Relaxed structures from a DFT study of Li on Ga's site next to interstitial H in Ga2O3 (C2/m); at a 4-fold site of Ga

They can include metastable forms, forms that only their symmetry keeps from distorting, and reference structures, such as a clean host or a free molecule. Many lattices were held, and may come from another functional. Learned potentials proposed many of the starting structures, and made any amorphous part.

A supercell with the defect (31 Ga, 1 H, 1 Li and 48 O atoms, charge +1, net moment 2 μB), relaxed in r2SCAN:
81
Lattice="-7.5171 -1.5199 5.6388 -6.1283 7.5996 -0.0022 -4.7395 -7.5996 -5.6432" pbc="T T T"
O -8.795 -3.021 -5.281
Ga -6.928 -6.089 -4.573
Ga -6.939 -3.033 -4.577
O -5.034 -6.077 -4.289
O -11.164 -1.547 -4.281
Ga -4.076 -4.537 -4.001
Ga -10.138 -3.04 -3.994
Ga -10.204 -0.017 -4.003
O -7.288 -7.618 -3.43
O -7.298 -4.56 -3.429
O -7.311 -1.498 -3.427
H -8.204 1.527 -3.058
O -9.71 -6.082 -2.237
O -9.699 -3.047 -2.22
O -3.559 -1.514 -2.205
O -9.695 0.013 -2.236
O -9.686 3.022 -2.241
Ga -6.82 -4.559 -1.658
Ga -12.958 -3.055 -1.682
Ga -6.862 -1.517 -1.656
Ga -12.951 -0.003 -1.657
Li -6.808 1.521 -1.474
O -11.939 -4.56 -1.403
O -5.838 -3.029 -1.392
O -11.975 -1.532 -1.356
O -11.966 1.518 -1.344
O -5.805 -0.033 -1.218
O -5.801 3.075 -1.224
Ga -10.045 -7.599 -1.053
Ga -10.048 -4.556 -1.054
Ga -3.933 -3.05 -1.058
Ga -10.068 -1.515 -1.061
Ga -3.85 -0.012 -1.015
Ga -10.045 1.518 -1.029
O -8.168 -4.56 -0.357
O -14.289 -3.03 -0.366
O -8.194 -1.523 -0.369
O -8.182 4.546 -0.371
O -14.286 0.007 -0.334
O -1.998 -0.01 -0.349
O -8.246 1.511 -0.299
O -10.276 3.063 0.343
O -10.224 -6.086 0.352
O -10.226 -3.04 0.352
O -16.351 -1.509 0.354
O -4.061 -1.535 0.362
O -10.282 -0.034 0.353
O -4.039 1.516 0.359
Ga -8.345 -3.016 1.048
Ga -14.464 -1.543 1.009
Ga -8.371 0.038 0.995
Ga -14.467 1.555 1.015
Ga -8.365 2.991 0.991
Ga -8.326 6.048 1.051
O -6.372 -0.011 1.184
O -6.366 3.034 1.181
O -12.558 -4.531 1.356
O -6.44 -3.032 1.374
O -12.599 -1.512 1.473
O -12.599 1.516 1.477
Ga -5.404 -1.54 1.649
Ga -5.393 1.511 1.625
Ga -11.551 -3.023 1.66
Ga -11.57 0.001 1.685
Ga -11.577 3.046 1.665
O -8.697 -4.558 2.21
O -8.677 -1.484 2.187
O -8.672 1.515 2.228
O -8.661 4.512 2.184
O -14.807 0.006 2.256
O -11.078 3.034 3.434
O -11.073 6.085 3.421
O -11.097 -0.002 3.458
Ga -8.202 -1.519 3.959
Ga -8.195 1.516 3.988
Ga -14.373 3.044 3.979
O -7.193 -0.006 4.229
O -13.346 4.554 4.253
Ga -11.365 1.526 4.619
Ga -11.442 4.559 4.584
O -9.518 1.526 5.301

A supercell with the defect (31 Ga, 1 H, 1 Li and 48 O atoms, charge +1, net moment 2 μB), relaxed in HSE06:
81
Lattice="-7.5171 -1.5199 5.6388 -6.1283 7.5996 -0.0022 -4.7395 -7.5996 -5.6432" pbc="T T T"
O -8.791 -3.029 -5.274
Ga -6.921 -6.09 -4.565
Ga -6.933 -3.037 -4.575
O -5.026 -6.079 -4.284
O -11.157 -1.546 -4.287
Ga -4.074 -4.539 -4
Ga -10.148 -3.045 -3.998
Ga -10.204 -0.019 -4.002
O -7.263 -7.618 -3.426
O -7.274 -4.562 -3.427
O -7.284 -1.501 -3.428
H -8.194 1.525 -3.084
O -9.738 -6.081 -2.245
O -9.719 -3.044 -2.224
O -3.589 -1.51 -2.203
O -9.708 0.013 -2.235
O -9.703 3.026 -2.237
Ga -6.812 -4.567 -1.656
Ga -12.949 -3.054 -1.678
Ga -6.88 -1.543 -1.658
Ga -12.941 -0.004 -1.655
Li -6.838 1.521 -1.471
O -11.941 -4.556 -1.384
O -5.847 -3.034 -1.384
O -11.976 -1.532 -1.357
O -11.964 1.515 -1.342
O -5.822 -0.04 -1.226
O -5.817 3.08 -1.227
Ga -10.044 -7.599 -1.059
Ga -10.048 -4.555 -1.062
Ga -3.94 -3.048 -1.053
Ga -10.072 -1.514 -1.058
Ga -3.831 -0.01 -1.012
Ga -10.043 1.519 -1.028
O -8.17 -4.563 -0.37
O -14.291 -3.032 -0.378
O -8.199 -1.526 -0.375
O -14.288 0.005 -0.351
O -1.992 -0.006 -0.358
O -8.189 4.553 -0.376
O -8.259 1.514 -0.289
O -10.217 -6.087 0.362
O -10.221 -3.042 0.366
O -16.345 -1.513 0.363
O -4.06 -1.526 0.371
O -10.278 -0.037 0.367
O -4.033 1.516 0.366
O -10.274 3.07 0.357
Ga -14.458 -1.549 0.999
Ga -8.366 0.043 1.007
Ga -14.461 1.559 1.006
Ga -8.36 2.99 1.003
Ga -8.344 -3.012 1.053
Ga -8.323 6.048 1.06
O -6.367 -0.009 1.168
O -6.359 3.036 1.166
O -12.552 -4.536 1.361
O -6.436 -3.031 1.369
O -12.593 -1.514 1.454
O -12.593 1.515 1.459
Ga -5.418 -1.532 1.643
Ga -5.407 1.512 1.616
Ga -11.558 -3.025 1.659
Ga -11.579 -0.001 1.68
Ga -11.586 3.046 1.662
O -8.671 -4.559 2.21
O -8.652 -1.483 2.194
O -14.796 0.005 2.247
O -8.647 1.517 2.24
O -8.637 4.513 2.189
O -11.112 3.028 3.434
O -11.103 6.083 3.417
O -11.138 -0.002 3.459
Ga -8.187 -1.511 3.964
Ga -8.178 1.519 3.994
Ga -14.39 3.068 3.98
O -7.195 -0.002 4.251
O -13.352 4.556 4.259
Ga -11.346 1.523 4.622
Ga -11.445 4.556 4.58
O -9.511 1.526 5.293

A supercell with the defect (31 Ga, 1 H, 1 Li and 48 O atoms, charge +1, net moment 2 μB), relaxed in PBEsol:
81
Lattice="-7.5171 -1.5199 5.6388 -6.1283 7.5996 -0.0022 -4.7395 -7.5996 -5.6432" pbc="T T T"
O -8.799 -3.009 -5.278
Ga -6.938 -6.087 -4.577
Ga -6.943 -3.03 -4.572
O -5.039 -6.076 -4.298
O -11.167 -1.544 -4.28
Ga -4.079 -4.539 -4.002
Ga -10.141 -3.035 -3.992
Ga -10.21 -0.014 -4.003
O -7.295 -7.617 -3.431
O -7.308 -4.559 -3.43
O -7.312 -1.499 -3.42
H -8.218 1.539 -3.05
O -9.698 -6.082 -2.23
O -9.695 -3.047 -2.22
O -3.544 -1.521 -2.211
O -9.686 0.016 -2.24
O -9.673 3.012 -2.246
Ga -6.82 -4.556 -1.66
Ga -12.96 -3.053 -1.681
Ga -12.953 -0.004 -1.659
Ga -6.829 -1.498 -1.649
Li -6.772 1.523 -1.476
O -11.946 -4.564 -1.41
O -5.83 -3.034 -1.399
O -11.974 -1.532 -1.36
O -11.968 1.518 -1.349
O -5.792 -0.032 -1.218
O -5.786 3.075 -1.229
Ga -10.049 -7.598 -1.051
Ga -10.051 -4.556 -1.055
Ga -3.926 -3.054 -1.065
Ga -10.061 -1.516 -1.067
Ga -3.876 -0.014 -1.024
Ga -10.044 1.515 -1.03
O -8.168 -4.56 -0.357
O -14.29 -3.027 -0.364
O -8.185 -1.523 -0.37
O -2.011 -0.01 -0.352
O -8.175 4.542 -0.373
O -14.287 0.007 -0.333
O -8.24 1.511 -0.296
O -10.227 -3.042 0.35
O -10.283 -0.036 0.347
O -10.276 3.06 0.338
O -10.228 -6.085 0.351
O -16.355 -1.506 0.354
O -4.062 -1.545 0.364
O -4.046 1.517 0.362
Ga -8.343 -3.02 1.05
Ga -14.467 -1.541 1.019
Ga -8.374 0.033 0.993
Ga -14.467 1.554 1.022
Ga -8.369 2.993 0.989
Ga -8.329 6.051 1.046
O -6.38 -0.01 1.225
O -6.378 3.034 1.226
O -12.557 -4.533 1.35
O -6.437 -3.031 1.372
O -12.593 -1.512 1.465
O -12.591 1.516 1.465
Ga -5.388 1.512 1.635
Ga -11.552 -3.025 1.659
Ga -5.401 -1.542 1.653
Ga -11.568 0 1.685
Ga -11.578 3.047 1.663
O -8.698 -4.558 2.212
O -8.688 -1.487 2.185
O -8.695 1.513 2.227
O -8.67 4.514 2.183
O -14.809 0.008 2.255
O -11.062 3.044 3.429
O -11.065 6.088 3.423
O -11.071 -0.001 3.453
Ga -8.212 -1.524 3.96
Ga -8.209 1.514 3.988
Ga -14.343 3.021 3.982
O -7.203 -0.006 4.222
O -13.348 4.558 4.252
Ga -11.391 1.529 4.61
Ga -11.445 4.564 4.583
O -9.532 1.53 5.299

A supercell with the defect (31 Ga, 1 H, 1 Li and 48 O atoms, charge +1, net moment 2 μB), relaxed in RPBE:
81
Lattice="-7.5171 -1.5199 5.6388 -6.1283 7.5996 -0.0022 -4.7395 -7.5996 -5.6432" pbc="T T T"
O -8.815 -3.016 -5.295
Ga -6.949 -6.087 -4.569
Ga -6.953 -3.03 -4.568
O -5.048 -6.077 -4.286
O -11.179 -1.55 -4.258
Ga -4.08 -4.537 -4.001
Ga -10.137 -3.042 -3.986
Ga -10.211 -0.017 -4.002
O -7.346 -7.617 -3.422
O -7.356 -4.558 -3.423
O -7.371 -1.5 -3.418
H -8.238 1.539 -3.038
O -9.634 3.013 -2.254
O -9.643 -6.084 -2.23
O -9.643 -3.048 -2.224
O -3.485 -1.523 -2.216
O -9.647 0.015 -2.247
Ga -6.824 -4.551 -1.662
Ga -12.971 -3.055 -1.686
Ga -6.839 -1.488 -1.659
Ga -12.962 -0.003 -1.658
Li -6.788 1.524 -1.486
O -11.936 -4.567 -1.441
O -5.824 -3.024 -1.418
O -11.973 -1.534 -1.362
O -11.964 1.52 -1.355
O -5.787 -0.008 -1.275
O -5.781 3.054 -1.283
Ga -10.04 -7.599 -1.055
Ga -10.041 -4.558 -1.061
Ga -3.917 -3.053 -1.075
Ga -10.054 -1.517 -1.077
Ga -3.864 -0.013 -1.037
Ga -10.033 1.515 -1.038
O -8.174 -1.521 -0.36
O -8.163 4.539 -0.361
O -8.155 -4.558 -0.341
O -14.279 -3.027 -0.347
O -14.273 0.008 -0.307
O -1.997 -0.012 -0.336
O -8.218 1.509 -0.302
O -10.237 -6.088 0.343
O -10.237 -3.041 0.334
O -16.366 -1.503 0.346
O -4.078 -1.541 0.346
O -10.293 -0.033 0.334
O -4.059 1.517 0.346
O -10.284 3.057 0.323
Ga -14.477 -1.54 1.034
Ga -8.375 0.032 0.999
Ga -14.476 1.553 1.037
Ga -8.371 2.992 0.995
Ga -8.35 -3.021 1.055
Ga -8.341 6.051 1.053
O -6.389 -0.01 1.245
O -6.387 3.029 1.246
O -12.563 -4.527 1.357
O -6.441 -3.031 1.388
O -12.602 -1.511 1.511
O -12.598 1.519 1.507
Ga -5.384 1.51 1.643
Ga -11.54 -3.024 1.664
Ga -5.396 -1.539 1.66
Ga -11.556 0.002 1.692
Ga -11.562 3.05 1.67
O -8.752 -4.557 2.216
O -8.738 -1.491 2.189
O -8.754 1.512 2.227
O -8.727 4.515 2.188
O -14.832 0.008 2.286
O -11.004 -0.001 3.446
O -11.004 3.048 3.426
O -11.012 6.088 3.423
Ga -8.219 -1.529 3.955
Ga -8.216 1.511 3.979
Ga -14.351 3.015 3.975
O -7.193 -0.009 4.194
O -13.341 4.552 4.24
Ga -11.379 1.529 4.597
Ga -11.436 4.564 4.578
O -9.517 1.53 5.313
